Relaxed crystal structures

NaTiSi2O6 (C2/c), relaxed in r2SCAN+U:
{"group": "C2/c", "cell": {"a": 9.702, "b": 8.942, "c": 5.324, "beta": 106.99}, "sites": [["Na", "4e", 0, 0.2001, 0.25], ["Ti", "4e", 0, 0.5975, 0.25], ["Si", "8f", 0.2073, 0.0888, 0.7572], ["O", "8f", 0.1174, 0.4199, 0.1479], ["O", "8f", 0.1373, 0.2511, 0.6935], ["O", "8f", 0.1477, 0.0079, 0.9825]]}
